Relaxed structures: R-3m RbLaSe2(0001) on R-3 SbI3(0001)

6 cells of RbLaSe2(0001) on 2 of SbI3(0001), with [1-100] along [1-210]; the film is strained by −3.4% and −3.4% in the plane and +2.9% along its normal. The learned potential PET-MAD placed the film on the substrate, for up to three pairs of terminations. DFT then relaxed up to 6 Å on each side of the interface, with the rest of the substrate held and the rest of the film rigid, and the same atoms of each slab alone.

The interface (36 I, 18 La, 18 Rb, 12 Sb and 36 Se atoms), relaxed in r2SCAN+rVV10:
120
Lattice="7.4315 0 0 0 12.8717 0 0 0 57.6" pbc="T T F"
I 1.218 2.159 6.963
I 4.981 4.308 6.962
I 1.244 6.409 6.963
I 4.934 8.595 6.963
I 1.265 10.744 6.962
I 4.96 12.845 6.963
Sb 0.005 0.001 8.743
Sb 0.004 4.295 8.705
Sb 3.721 6.437 8.743
Sb 3.72 10.731 8.705
I 6.226 2.13 10.489
I 2.479 4.321 10.487
I 6.17 6.42 10.492
I 2.51 8.566 10.489
I 6.195 10.757 10.487
I 2.454 12.856 10.492
I 4.919 0.023 13.828
I 1.276 2.164 13.828
I 4.952 4.249 13.828
I 1.203 6.458 13.828
I 4.992 8.6 13.828
I 1.237 10.685 13.828
Sb 3.716 2.145 15.571
Sb 0 4.291 15.631
Sb 0 8.581 15.571
Sb 3.716 10.726 15.631
I 6.195 2.187 17.374
I 2.44 4.271 17.374
I 6.228 6.413 17.374
I 2.479 8.623 17.374
I 6.156 10.707 17.374
I 2.512 12.849 17.374
I 4.954 8.568 20.65
I 4.985 0.006 20.655
I 1.241 2.111 20.663
I 4.943 4.297 20.659
I 1.263 6.461 20.667
I 1.182 10.736 20.68
Sb 7.399 0 22.441
Sb 3.717 2.15 22.384
Sb 3.705 6.453 22.37
Sb 7.389 8.6 22.462
I 6.11 2.121 24.238
I 2.476 4.306 24.166
I 6.127 6.507 24.249
I 2.456 8.645 24.172
I 6.13 10.739 24.217
I 2.481 12.852 24.179
Rb 1.262 2.161 27.01
Rb 1.265 6.46 27.011
Rb 1.227 10.748 27.021
Se -0.001 0.024 29.121
Se 3.713 2.167 29.135
Se 0.002 4.311 29.115
Se 3.714 6.457 29.136
Se 0 8.599 29.12
Se 3.712 10.747 29.127
La 2.49 0.021 30.807
La 6.176 2.168 30.775
La 2.489 4.312 30.807
La 6.176 6.455 30.775
La 2.49 8.603 30.807
La 6.174 10.747 30.775
Se 4.966 0.021 32.494
Se 1.223 2.166 32.497
Se 4.965 4.311 32.495
Se 1.223 6.457 32.497
Se 4.966 8.602 32.494
Se 1.223 10.747 32.496
Rb 7.43 0.021 34.852
Rb 3.714 2.166 34.852
Rb 7.43 4.312 34.852
Rb 3.714 6.457 34.852
Rb 7.43 8.602 34.852
Rb 3.714 10.747 34.852
Se 2.477 0.023 37.223
Se 6.193 2.168 37.223
Se 2.477 4.313 37.223
Se 6.193 6.458 37.223
Se 2.477 8.604 37.223
Se 6.193 10.749 37.223
La 4.953 0.022 38.909
La 1.237 2.167 38.909
La 4.953 4.312 38.909
La 1.237 6.457 38.909
La 4.953 8.603 38.909
La 1.237 10.748 38.909
Se 7.429 0.021 40.593
Se 3.713 2.167 40.593
Se 7.429 4.312 40.593
Se 3.713 6.457 40.593
Se 7.429 8.603 40.593
Se 3.713 10.748 40.593
Rb 2.475 0.021 42.964
Rb 6.191 2.166 42.964
Rb 2.475 4.312 42.964
Rb 6.191 6.457 42.964
Rb 2.475 8.602 42.964
Rb 6.191 10.747 42.964
Se 4.954 0.023 45.336
Se 1.238 2.168 45.336
Se 4.954 4.313 45.336
Se 1.238 6.458 45.336
Se 4.954 8.604 45.336
Se 1.238 10.749 45.336
La 7.414 0.021 47.009
La 3.734 2.165 47.026
La 7.414 4.312 47.009
La 3.734 6.456 47.026
La 7.414 8.602 47.009
La 3.734 10.747 47.026
Se 2.479 0.021 48.701
Se 6.182 2.167 48.679
Se 2.479 4.311 48.701
Se 6.182 6.457 48.679
Se 2.479 8.602 48.701
Se 6.182 10.748 48.679
Rb 1.22 2.161 50.757
Rb 1.22 6.452 50.757
Rb 1.22 10.743 50.757

The strained slab of R-3m RbLaSe2(0001) alone (18 La, 18 Rb and 36 Se atoms), relaxed in r2SCAN+rVV10:
72
Lattice="7.4315 0 0 0 12.8717 0 0 0 38.4" pbc="T T F"
Rb 1.261 2.165 7.373
Rb 1.26 6.458 7.373
Rb 1.259 10.747 7.373
Se 7.426 0.022 9.382
Se 3.712 2.168 9.415
Se 7.426 4.312 9.381
Se 3.711 6.458 9.415
Se 7.426 8.603 9.382
Se 3.711 10.749 9.415
La 2.489 0.022 11.105
La 6.168 2.168 11.07
La 2.488 4.313 11.105
La 6.168 6.458 11.07
La 2.488 8.604 11.105
La 6.168 10.749 11.071
Se 4.965 0.023 12.772
Se 1.213 2.168 12.772
Se 4.965 4.313 12.772
Se 1.213 6.459 12.772
Se 4.965 8.603 12.772
Se 1.213 10.749 12.772
Rb 7.424 0.023 15.127
Rb 3.709 2.168 15.127
Rb 7.424 4.313 15.127
Rb 3.709 6.459 15.127
Rb 7.424 8.604 15.127
Rb 3.709 10.749 15.127
Se 2.471 0.024 17.499
Se 6.187 2.17 17.499
Se 2.471 4.315 17.499
Se 6.187 6.46 17.499
Se 2.471 8.605 17.499
Se 6.187 10.751 17.499
La 4.947 0.023 19.184
La 1.232 2.169 19.184
La 4.947 4.314 19.184
La 1.232 6.459 19.184
La 4.947 8.604 19.184
La 1.232 10.75 19.184
Se 7.423 0.023 20.869
Se 3.708 2.168 20.869
Se 7.423 4.314 20.869
Se 3.708 6.459 20.869
Se 7.423 8.604 20.869
Se 3.708 10.75 20.869
Rb 2.47 0.023 23.24
Rb 6.186 2.168 23.24
Rb 2.47 4.313 23.24
Rb 6.186 6.459 23.24
Rb 2.47 8.604 23.24
Rb 6.186 10.749 23.24
Se 4.949 0.024 25.611
Se 1.233 2.17 25.611
Se 4.949 4.315 25.611
Se 1.233 6.46 25.611
Se 4.949 8.605 25.611
Se 1.233 10.751 25.611
La 7.408 0.023 27.285
La 3.729 2.167 27.302
La 7.408 4.313 27.285
La 3.729 6.458 27.302
La 7.408 8.604 27.285
La 3.729 10.748 27.302
Se 2.474 0.022 28.976
Se 6.177 2.168 28.955
Se 2.474 4.313 28.976
Se 6.177 6.459 28.955
Se 2.474 8.604 28.976
Se 6.177 10.75 28.955
Rb 1.214 2.163 31.032
Rb 1.214 6.454 31.032
Rb 1.214 10.744 31.032
